Relaxed surfaces of Lu2ScNi9 (R3m)

Miller indices refer to the conventional cell with roughly a = 4.9 Å, c = 23.8 Å. A slab's termination, or an adsorbate's site, needn't be the most stable one. Unless it was free, the lattice is the bulk crystal's, which may come from another functional.

A (0001) slab (8 Lu, 36 Ni and 4 Sc atoms, net moment 10.8 μB), relaxed in r2SCAN with the first 18 atoms held:
48
Lattice="4.8392 0 0 0 8.3818 0 0 0 31.0201" pbc="T T F"
Ni 0 1.387 13.533
Ni 1.219 3.497 13.533
Ni 3.621 3.497 13.533
Ni 2.42 5.578 13.533
Ni 1.201 7.688 13.533
Ni 3.638 7.688 13.533
Sc 2.42 1.397 14.84
Sc 0 5.588 14.84
Ni 0 2.794 15.51
Ni 2.42 6.985 15.51
Lu 0 0 16.124
Lu 2.42 4.191 16.124
Ni 2.42 0.012 17.5
Ni 1.22 2.089 17.5
Ni 3.619 2.089 17.5
Ni 0 4.203 17.5
Ni 1.199 6.28 17.5
Ni 3.64 6.28 17.5
Ni 0 8.358 7.739
Lu 2.42 1.383 8.175
Lu 0 5.597 8.234
Ni 0 1.415 9.606
Ni 1.212 3.503 9.627
Ni 3.627 3.503 9.627
Ni 2.42 5.578 9.648
Ni 1.218 7.668 9.633
Ni 3.621 7.668 9.633
Lu 2.42 1.392 11.537
Ni 0 0.014 11.572
Ni 0 2.797 11.561
Ni 2.42 4.179 11.571
Lu 0 5.593 11.559
Ni 2.42 6.979 11.573
Lu 2.42 4.188 19.449
Lu 0 0.003 19.469
Ni 2.42 1.383 19.458
Ni 0 2.802 19.456
Ni 0 5.6 19.471
Ni 2.42 6.979 19.475
Ni 1.201 2.112 21.395
Ni 3.638 2.112 21.395
Ni 0 4.2 21.392
Ni 1.209 6.275 21.418
Ni 3.63 6.275 21.418
Ni 2.42 8.361 21.429
Sc 0 0.067 22.716
Sc 2.42 4.142 22.657
Ni 2.42 1.417 23.28

A (0001) slab (4 Lu, 18 Ni and 2 Sc atoms, net moment 5.2 μB), relaxed in r2SCAN with the first 9 atoms held:
24
Lattice="4.8392 0 0 -2.4196 4.1909 0 0 0 30.3502" pbc="T T F"
Ni 0 1.387 13.533
Ni -1.219 3.497 13.533
Ni 1.219 3.497 13.533
Sc 2.42 1.397 14.84
Ni 0 2.794 15.51
Lu 0 0 16.124
Ni 2.42 0.012 17.5
Ni 1.22 2.089 17.5
Ni 3.619 2.089 17.5
Ni 0 0 7.736
Lu 2.42 1.397 8.116
Ni 0 1.405 9.625
Ni -1.203 3.488 9.625
Ni 1.203 3.488 9.625
Lu 2.42 1.397 11.525
Ni 0 0 11.578
Ni 0 2.794 11.571
Lu 0 0 19.425
Ni 2.42 1.397 19.472
Ni 0 2.794 19.47
Ni 2.42 0.001 21.407
Ni 1.21 2.095 21.407
Ni 3.629 2.095 21.407
Sc 0 0 22.575

A (10-11) slab (6 Lu, 27 Ni and 3 Sc atoms, net moment 6.6 μB), relaxed in r2SCAN with the first 14 atoms held:
36
Lattice="4.8392 0 0 -2.4196 8.0128 0 0 0 27.2881" pbc="T T F"
Ni 0 5.972 11.415
Lu 2.42 4.039 11.747
Ni 0 2.105 12.077
Lu 2.42 0.753 12.328
Ni 0 4.275 13.124
Ni -1.201 6.335 13.463
Ni 1.201 6.335 13.463
Ni 0 0.391 13.811
Ni 1.22 2.473 14.158
Ni 3.619 2.473 14.158
Ni 2.42 4.529 14.497
Sc 0 7.988 15.304
Ni 2.42 6.703 15.541
Lu 0 4.769 15.873
Lu 0 3.31 7.915
Ni 2.42 1.449 8.013
Lu 2.42 7.856 8.117
Ni 2.42 3.569 9.052
Ni -1.239 5.595 9.392
Ni 1.239 5.595 9.392
Ni 0 7.657 9.62
Ni 1.179 1.685 10.003
Ni 3.66 1.685 10.003
Ni 0 3.785 10.425
Sc 2.42 7.271 11.144
Ni 2.42 2.879 16.228
Lu 0 1.507 16.436
Ni 2.42 5.073 17.465
Ni -1.21 7.129 17.547
Ni 1.21 7.129 17.547
Ni 2.42 1.153 18.008
Ni 1.17 3.182 18.237
Ni 3.669 3.182 18.237
Ni 0 5.245 18.457
Sc 0 0.725 19.347
Ni 0 7.394 19.543

A (01-12) slab (6 Lu, 27 Ni and 3 Sc atoms, net moment 7.3 μB), relaxed in r2SCAN with the first 12 atoms held:
36
Lattice="4.8392 0 0 0 8.3701 0 0 0 25.7923" pbc="T T F"
Ni 2.42 0.838 11.58
Ni 1.201 2.919 11.571
Ni 3.638 2.919 11.571
Lu 0 5.594 11.782
Ni 2.42 6.894 12.23
Lu 0 0.369 12.896
Ni 2.42 4.548 12.894
Ni 2.42 2.215 13.56
Sc 0 3.45 13.987
Ni 1.199 6.188 14.222
Ni 3.64 6.188 14.222
Ni 2.42 8.266 14.21
Lu 2.42 6.944 7.686
Ni 0 2.186 7.78
Ni 1.255 4.25 7.757
Ni 3.584 4.25 7.757
Ni 0 8.327 8.321
Ni 0 5.95 8.875
Lu 2.42 1.797 9.008
Ni 0 3.601 9.644
Sc 2.42 4.894 10.024
Ni 1.242 7.558 10.208
Ni 3.597 7.558 10.208
Ni 0 1.272 10.284
Ni 0 7.824 15.517
Ni 1.232 1.542 15.569
Ni 3.608 1.542 15.569
Lu 2.42 4.183 15.717
Ni 0 5.497 16.159
Lu 2.42 7.308 16.797
Ni 0 3.14 16.931
Ni 0 0.774 17.471
Sc 2.42 2.138 17.969
Ni 0 6.908 18.02
Ni 1.249 4.838 18.063
Ni 3.59 4.838 18.063

A (10-14) slab (6 Lu, 27 Ni and 3 Sc atoms, net moment 7.2 μB), relaxed in r2SCAN with the first 12 atoms held:
36
Lattice="4.8392 0 0 0 9.6684 0 0 0 25.1025" pbc="T T F"
Lu 2.42 2.441 11.04
Ni 2.42 6.781 11.39
Ni 2.42 9.192 11.406
Ni 1.22 4.777 11.96
Ni 3.619 4.777 11.96
Ni 0 2.747 12.535
Lu 0 7.586 12.531
Ni 1.219 0.726 13.104
Ni 3.621 0.726 13.104
Ni 2.42 5.978 13.656
Ni 2.42 8.387 13.676
Sc 2.42 3.007 14.062
Lu 0 9.513 7.692
Ni 0 4.322 8.091
Ni 0 6.647 8.102
Ni 1.203 2.281 8.602
Ni 3.636 2.281 8.602
Ni 2.42 0.321 9.11
Lu 2.42 5.236 9.088
Ni 1.195 7.996 9.677
Ni 3.644 7.996 9.677
Ni 0 3.547 10.246
Ni 0 5.979 10.291
Sc 0 0.609 10.621
Lu 0 4.844 14.437
Ni 0 1.944 14.813
Ni 0 9.181 14.777
Ni 1.204 7.181 15.415
Ni 3.635 7.181 15.415
Lu 2.42 0.265 15.975
Ni 2.42 5.18 15.974
Ni 1.212 3.208 16.442
Ni 3.627 3.208 16.442
Ni 0 1.183 16.975
Ni 0 8.529 16.973
Sc 0 5.705 17.268

A (02-21) slab (10 Lu, 45 Ni and 5 Sc atoms, net moment 11.2 μB), relaxed in r2SCAN with the first 20 atoms held:
60
Lattice="4.8392 0 0 -2.4196 15.8418 0 0 0 25.3294" pbc="T T F"
Lu 2.42 2.977 10.751
Ni 0 4.93 10.935
Ni -1.201 12.852 10.919
Ni 1.201 12.852 10.919
Sc 2.42 6.233 11.04
Ni 2.42 10.839 11.448
Ni 2.42 14.759 11.795
Ni 0 2.846 12.142
Lu 0 7.389 12.545
Ni 1.22 0.837 12.672
Ni 3.619 0.837 12.672
Ni 2.42 8.76 12.654
Lu 0 10.713 12.839
Ni 1.201 4.746 13.007
Ni 3.638 4.746 13.007
Ni 2.42 12.666 13.022
Sc 0 13.969 13.127
Ni 2.42 2.734 13.535
Ni 2.42 6.654 13.882
Ni 2.42 10.583 14.23
Ni 0 15.047 7.808
Ni 2.42 3.191 8.215
Lu 2.42 7.607 8.258
Ni 1.215 1.12 8.532
Ni 3.624 1.12 8.532
Ni 0 9.163 8.552
Lu 2.42 11.032 8.827
Sc 2.42 14.441 8.846
Ni 1.245 5.116 8.947
Ni 3.594 5.116 8.947
Ni 0 13.027 8.887
Ni 0 3.073 9.096
Ni 0 7.036 9.65
Ni 0 10.95 10.074
Ni -1.243 8.909 10.546
Ni 1.243 8.909 10.546
Lu 0 15.469 10.476
Ni 0 1.05 10.557
Lu 2.42 15.14 14.614
Ni 2.42 0.672 14.755
Ni -1.223 8.539 14.794
Ni 1.223 8.539 14.794
Lu 0 2.63 14.894
Ni 2.42 4.565 15.093
Ni -1.23 12.508 15.119
Ni 1.23 12.508 15.119
Sc 0 5.918 15.204
Ni 0 10.446 15.611
Ni 0 14.378 16.041
Ni 2.42 2.507 16.534
Ni 1.181 0.453 16.764
Ni 3.659 0.453 16.764
Ni 0 8.354 16.783
Lu 2.42 10.421 16.845
Lu 2.42 6.971 16.91
Ni 1.179 4.452 17.062
Ni 3.66 4.452 17.062
Ni 0 12.26 17.121
Sc 2.42 13.775 17.301
Ni 0 2.389 17.436

A (01-15) slab (8 Lu, 36 Ni and 4 Sc atoms, net moment 9.2 μB), relaxed in r2SCAN with the first 19 atoms held:
48
Lattice="4.8392 0 0 2.4196 10.5376 0 0 0 27.5192" pbc="T T F"
Lu 2.42 4.999 11.684
Ni 2.42 9.344 11.799
Ni 4.839 1.2 12.066
Ni 4.839 3.613 12.323
Ni 4.839 6.036 12.586
Sc 2.42 2.185 12.925
Ni 4.839 8.426 12.852
Ni 3.621 10.358 13.623
Ni 6.058 10.358 13.623
Lu 2.42 7.497 13.896
Ni 1.22 4.635 14.169
Ni 3.619 4.635 14.169
Lu 4.839 2.221 14.822
Ni 4.839 6.566 14.937
Ni 4.839 8.959 15.204
Ni 2.42 0.835 15.461
Ni 2.42 3.258 15.724
Ni 2.42 5.648 15.99
Sc 2.42 9.945 16.062
Lu 4.839 2.369 7.866
Ni 3.65 10.217 8.021
Ni 6.029 10.217 8.021
Lu 4.839 7.769 8.35
Ni 2.42 1.57 8.712
Ni 2.42 4.013 8.952
Ni 2.42 6.317 9.224
Ni 2.42 8.767 9.413
Ni 4.839 0.632 9.791
Sc 4.839 4.991 9.866
Ni 1.209 2.62 10.483
Ni 3.63 2.62 10.483
Lu 4.839 10.203 10.73
Ni 3.659 7.417 10.966
Ni 6.02 7.417 10.966
Ni 3.654 7.582 16.79
Ni 6.025 7.582 16.79
Lu 4.839 4.739 17.05
Ni 1.196 1.861 17.244
Ni 3.643 1.861 17.244
Lu 4.839 10.07 18.049
Ni 2.42 3.681 18.155
Ni 2.42 6.195 18.314
Ni 2.42 8.629 18.542
Ni 4.839 0.425 18.681
Ni 4.839 2.887 18.98
Sc 4.839 7.111 19.272
Ni 1.172 4.84 19.74
Ni 3.667 4.84 19.74

A (11-26) slab (10 Lu, 45 Ni and 5 Sc atoms, net moment 11.7 μB), relaxed in r2SCAN with the first 16 atoms held:
60
Lattice="8.3818 0 0 2.7939 9.2559 0 0 0 25.5641" pbc="T T F"
Lu 6.985 2.95 11.037
Ni 6.975 8.732 11.745
Ni 2.806 4.122 11.756
Sc 8.382 0.59 12.429
Ni 5.588 1.161 12.779
Ni 4.883 3.495 12.779
Ni 9.074 3.484 12.797
Ni 4.191 5.797 12.784
Lu 6.985 5.794 12.782
Ni 9.779 5.788 12.778
Ni 4.894 8.104 12.769
Ni 9.085 8.094 12.784
Lu 2.794 1.685 13.1
Ni 6.997 2.857 13.819
Ni 2.784 7.467 13.808
Sc 6.985 8.581 14.491
Ni 4.162 1.95 7.895
Sc 8.239 3.129 8.31
Ni 6.238 1.337 8.739
Ni 2.105 1.373 8.683
Ni 5.591 3.647 8.73
Ni 9.142 6.014 8.722
Ni 4.896 6.076 8.75
Ni 4.071 8.272 8.713
Lu 2.841 4.27 8.814
Lu 6.969 8.321 8.752
Ni 9.861 8.251 8.774
Ni 8.358 0.806 9.648
Ni 7.024 5.367 9.614
Sc 4.158 1.893 10.4
Ni 2.069 0.075 10.697
Ni 6.307 0.088 10.723
Ni 1.398 2.452 10.682
Ni 9.097 4.744 10.674
Ni 4.874 4.759 10.726
Ni 5.627 7.052 10.737
Ni 8.367 7.053 10.714
Lu 2.805 7.023 10.766
Ni 4.878 2.233 14.849
Ni 8.343 4.529 14.834
Lu 2.783 4.558 14.796
Ni 9.077 6.825 14.815
Ni 0.726 2.258 14.87
Ni 5.599 4.525 14.859
Ni 4.895 6.85 14.871
Ni 4.213 9.127 14.879
Lu 7.014 0.41 15.109
Ni 2.835 1.504 15.929
Ni 6.95 6.217 15.935
Sc 2.729 7.299 16.625
Ni 4.964 0.978 16.833
Ni 1.525 3.299 16.846
Ni 4.117 3.328 16.786
Lu 7.006 3.257 16.816
Ni 9.129 5.526 16.794
Ni 4.757 5.597 16.818
Ni 8.406 7.923 16.81
Ni 0.691 0.948 16.884
Lu 5.704 8.388 17.331
Ni 7.041 0.313 17.717

A (01-18) slab (10 Lu, 45 Ni and 5 Sc atoms, net moment 12.1 μB), relaxed in r2SCAN with the first 21 atoms held:
60
Lattice="4.8392 0 0 0 13.6803 0 0 0 27.3313" pbc="T T F"
Ni 2.42 0.778 11.646
Ni 0 11.058 11.653
Ni 2.42 3.046 12.454
Ni 0 13.323 12.46
Ni 1.22 9.332 12.872
Ni 3.619 9.332 12.872
Lu 0 6.832 12.954
Ni 2.42 5.336 13.258
Lu 2.42 12.18 13.263
Sc 0 3.809 13.516
Ni 1.219 1.347 13.654
Ni 3.621 1.347 13.654
Ni 2.42 7.635 14.07
Ni 0 11.035 14.063
Ni 2.42 9.899 14.877
Ni 0 13.303 14.871
Ni 1.199 5.908 15.289
Ni 3.64 5.908 15.289
Lu 2.42 3.408 15.371
Ni 0 1.912 15.675
Lu 0 8.756 15.68
Ni 2.42 9.922 7.844
Lu 0 0.045 7.938
Ni 1.193 2.509 8.159
Ni 3.647 2.509 8.159
Ni 2.42 12.137 8.46
Lu 2.42 5.335 8.603
Sc 0 10.608 8.669
Ni 1.244 8.163 8.915
Ni 3.595 8.163 8.915
Ni 2.42 0.782 9.198
Ni 0 4.16 9.285
Ni 0 6.453 9.984
Ni 2.42 3.073 10.076
Ni 1.176 12.779 10.401
Ni 3.663 12.779 10.401
Lu 2.42 10.262 10.534
Lu 0 1.869 10.804
Ni 0 8.752 10.846
Sc 2.42 7.244 11.135
Ni 1.209 4.79 11.252
Ni 3.63 4.79 11.252
Sc 2.42 0.379 15.986
Ni 1.182 11.595 16.106
Ni 3.657 11.595 16.106
Ni 2.42 7.628 16.442
Ni 0 4.228 16.542
Ni 0 6.461 17.334
Ni 2.42 9.915 17.305
Ni 1.229 2.496 17.652
Ni 3.61 2.496 17.652
Lu 0 0.034 17.916
Lu 2.42 5.422 18.052
Ni 2.42 12.222 18.057
Ni 1.184 8.217 18.346
Ni 3.655 8.217 18.346
Sc 0 10.56 18.419
Ni 2.42 0.767 18.732
Ni 0 4.062 18.949
Ni 2.42 3.186 19.511

A (11-20) slab (10 Lu, 45 Ni and 5 Sc atoms, net moment 10.2 μB), relaxed in r2SCAN:
60
Lattice="8.3818 0 0 2.7939 7.89 0 0 0 27.3555" pbc="T T F"
Ni 2.177 1.333 7.804
Ni 2.139 5.279 7.816
Lu 7.105 7.867 8.689
Ni 1.235 3.326 8.821
Sc 4.097 6.769 8.751
Ni 8.386 1.333 8.933
Lu 4.061 3.399 8.973
Ni 7.066 3.36 9.037
Ni 8.357 5.338 9.007
Ni 9.832 7.247 8.968
Ni 6.202 5.382 9.928
Ni 6.266 1.363 10.005
Ni 2.106 1.417 10.054
Ni 2.094 5.274 10.106
Ni 4.218 1.37 11.203
Ni 5.604 3.375 11.17
Ni 4.18 5.357 11.244
Ni 5.597 7.313 11.196
Lu 8.384 0.015 11.304
Ni 2.822 3.349 11.343
Lu 8.412 3.356 11.308
Sc 8.348 6.64 11.25
Ni 6.268 1.423 12.448
Ni 2.109 1.378 12.486
Ni 2.107 5.34 12.478
Ni 6.281 5.331 12.457
Lu 4.19 0.029 13.678
Ni 8.398 1.417 13.678
Ni 1.443 3.362 13.678
Lu 4.241 3.365 13.678
Ni 6.983 3.369 13.678
Ni 8.37 5.325 13.678
Sc 4.216 6.615 13.678
Ni 9.756 7.322 13.678
Ni 2.109 1.378 14.87
Ni 6.268 1.423 14.907
Ni 2.107 5.34 14.877
Ni 6.281 5.331 14.898
Ni 2.822 3.349 16.013
Lu 8.412 3.356 16.048
Lu 8.384 0.015 16.052
Ni 4.18 5.357 16.112
Sc 8.348 6.64 16.105
Ni 4.218 1.37 16.152
Ni 5.604 3.375 16.186
Ni 5.597 7.313 16.159
Ni 2.094 5.274 17.25
Ni 2.106 1.417 17.302
Ni 6.266 1.363 17.35
Ni 6.202 5.382 17.427
Ni 7.066 3.36 18.318
Ni 8.357 5.338 18.349
Ni 8.386 1.333 18.423
Lu 4.061 3.399 18.383
Ni 9.832 7.247 18.388
Ni 1.235 3.326 18.534
Sc 4.097 6.769 18.604
Lu 7.105 7.867 18.666
Ni 2.139 5.279 19.54
Ni 2.177 1.333 19.552

A (11-23) slab (10 Lu, 45 Ni and 5 Sc atoms, net moment 10.9 μB), relaxed in r2SCAN with the first 23 atoms held:
60
Lattice="8.3818 0 0 -1.397 8.2527 0 0 0 26.2354" pbc="T T F"
Ni 1.397 4.849 11.09
Lu 6.985 5.437 11.27
Ni 2.1 2.602 11.676
Ni 6.291 2.607 11.659
Ni 2.806 6.751 11.673
Lu 0 0.374 12.249
Ni 2.794 0.367 12.247
Ni 5.588 0.377 12.25
Ni 4.181 2.25 12.824
Ni 0.692 6.394 12.84
Ni 4.883 6.4 12.82
Sc 0 3.499 13.207
Ni 5.588 4.14 13.403
Lu 2.794 4.727 13.584
Ni 2.1 1.897 13.972
Ni 6.291 1.892 13.989
Ni 6.997 6.042 13.987
Ni 0 7.921 14.563
Lu 2.794 7.918 14.562
Ni 5.588 7.911 14.56
Ni -0.01 1.54 15.137
Ni 0.692 5.69 15.133
Ni 4.883 5.684 15.153
Ni 5.418 1.632 7.805
Lu -0.007 1.606 7.861
Ni 2.896 1.683 7.861
Ni 0.754 7.784 8.297
Ni 4.919 7.827 8.306
Ni 4.182 3.601 8.409
Sc -0.145 5.026 8.574
Lu 2.85 6.114 8.744
Ni 5.556 5.509 8.879
Ni 1.989 3.375 9.234
Ni 6.342 3.267 9.263
Ni 7.026 7.393 9.331
Lu 4.207 1.038 10.037
Ni 1.415 1.083 9.966
Ni 7.007 1.056 10.001
Ni -0.016 2.993 10.493
Ni 0.728 7.071 10.495
Ni 4.869 7.077 10.534
Sc 4.152 4.219 10.888
Sc 4.179 2.809 15.537
Ni 1.411 3.411 15.757
Lu 7.003 4.007 15.847
Ni 6.272 1.159 16.247
Ni 2.102 1.183 16.28
Ni 2.807 5.271 16.353
Ni 1.465 7.193 16.89
Ni 4.098 7.17 16.88
Lu 6.977 7.189 16.9
Ni 4.156 0.887 17.432
Ni 0.675 4.931 17.434
Ni 4.943 4.934 17.379
Sc -0.067 2.1 17.867
Ni 5.598 2.725 17.914
Lu 2.888 3.299 18.315
Ni 6.375 0.491 18.437
Ni 7.026 4.546 18.419
Ni 1.928 0.614 18.454

A (1 0 -1 10) slab (10 Lu, 45 Ni and 5 Sc atoms, net moment 11.7 μB), relaxed in r2SCAN with the first 22 atoms held:
60
Lattice="4.8392 0 0 0 16.0438 0 0 0 25.1137" pbc="T T F"
Ni 0 6.275 10.824
Ni 1.22 14.912 11.147
Ni 3.619 14.912 11.147
Ni 2.42 2.865 11.159
Lu 2.42 12.406 11.311
Sc 0 10.558 11.742
Ni 0 4.087 11.837
Ni 1.201 8.086 11.847
Ni 3.638 8.086 11.847
Ni 2.42 0.677 12.168
Lu 2.42 5.301 12.527
Ni 0 13.32 12.533
Ni 2.42 9.924 12.885
Ni 1.199 2.517 13.208
Ni 3.64 2.517 13.208
Ni 0 6.514 13.22
Lu 0 0.011 13.372
Sc 2.42 14.207 13.803
Ni 2.42 7.736 13.898
Ni 1.219 11.735 13.908
Ni 3.621 11.735 13.908
Ni 0 4.326 14.23
Sc 0 3.365 7.726
Ni 1.177 0.898 7.861
Ni 3.663 0.898 7.861
Ni 0 12.968 7.886
Ni 2.42 9.292 8.209
Ni 0 6.101 8.504
Lu 2.42 14.086 8.49
Ni 2.42 2.629 8.802
Ni 0 15.229 9.004
Ni 1.215 11.273 9.106
Ni 3.625 11.273 9.106
Lu 0 8.77 9.167
Sc 2.42 6.785 9.514
Ni 2.42 0.43 9.799
Ni 1.206 4.418 9.784
Ni 3.634 4.418 9.784
Ni 0 13.067 10.141
Lu 0 1.637 10.454
Ni 2.42 9.671 10.479
Ni 2.42 0.925 14.588
Lu 0 8.951 14.627
Ni 0 13.573 14.914
Ni 1.199 6.197 15.275
Ni 3.64 6.197 15.275
Ni 2.42 10.178 15.256
Lu 2.42 3.751 15.596
Sc 0 1.761 15.922
Ni 1.217 15.361 15.945
Ni 3.622 15.361 15.945
Ni 0 11.419 16.05
Ni 2.42 7.987 16.262
Ni 0 4.461 16.558
Lu 2.42 12.554 16.572
Ni 2.42 1.266 16.857
Ni 1.183 9.731 17.209
Ni 3.656 9.731 17.209
Ni 0 13.67 17.169
Lu 0 7.204 17.477
